Relaxed structures: F-43m GaP(110) on Pmc21 ScAlN2(110) [wurtzite (10-10)]

3 cells of GaP(110) on 2 of ScAlN2(110), with [1-1-2] along [1-10]; the film is strained by +4.8% and +1.9% in the plane and −1.3% along its normal. The learned potential PET-MAD placed the film on the substrate, for up to three pairs of terminations. DFT then relaxed up to 6 Å on each side of the interface, with the rest of the substrate held and the rest of the film rigid, and the same atoms of each slab alone.

The strained slab of F-43m GaP(110) alone (30 Ga and 30 P atoms), relaxed in r2SCAN+rVV10:
60
Lattice="0 6.7844 0 -9.8678 0 0 0 0 30.72" pbc="T T F"
P -9.418 1.332 6.682
P -6.129 3.592 6.683
P -2.84 5.853 6.683
Ga -1.831 1.114 7.257
Ga -8.411 3.377 7.256
Ga -5.121 5.638 7.258
Ga -8.639 0.286 8.671
P -6.208 0.31 8.73
Ga -5.349 2.546 8.671
P -2.917 2.572 8.728
P -9.495 4.835 8.728
Ga -2.06 4.807 8.671
P -9.477 1.419 10.615
Ga -2.052 1.409 10.64
Ga -8.631 3.672 10.64
P -6.189 3.68 10.614
Ga -5.341 5.932 10.64
P -2.898 5.941 10.614
Ga -8.641 0.286 12.516
P -6.204 0.302 12.516
Ga -5.351 2.547 12.516
P -2.914 2.563 12.516
P -9.493 4.825 12.516
Ga -2.062 4.809 12.516
P -9.493 1.433 14.412
Ga -2.062 1.417 14.412
Ga -8.641 3.678 14.412
P -6.204 3.694 14.412
Ga -5.351 5.939 14.412
P -2.914 5.956 14.412
Ga -8.641 0.286 16.307
P -6.204 0.302 16.307
Ga -5.351 2.547 16.307
P -2.914 2.563 16.307
P -9.493 4.825 16.307
Ga -2.062 4.809 16.307
P -9.493 1.433 18.203
Ga -2.062 1.417 18.203
Ga -8.641 3.678 18.203
P -6.204 3.694 18.203
Ga -5.351 5.939 18.203
P -2.914 5.956 18.203
Ga -8.635 0.275 20.079
P -6.191 0.284 20.106
Ga -5.346 2.536 20.079
P -2.902 2.545 20.106
P -9.481 4.806 20.106
Ga -2.057 4.798 20.079
P -9.498 1.436 21.991
Ga -2.065 1.409 22.049
Ga -8.643 3.671 22.049
P -6.209 3.698 21.991
Ga -5.354 5.932 22.049
P -2.919 5.959 21.991
Ga -5.123 2.241 23.466
Ga -1.834 4.503 23.466
Ga -8.412 6.764 23.466
P -6.129 0.195 24.038
P -2.839 2.456 24.038
P -9.418 4.718 24.038
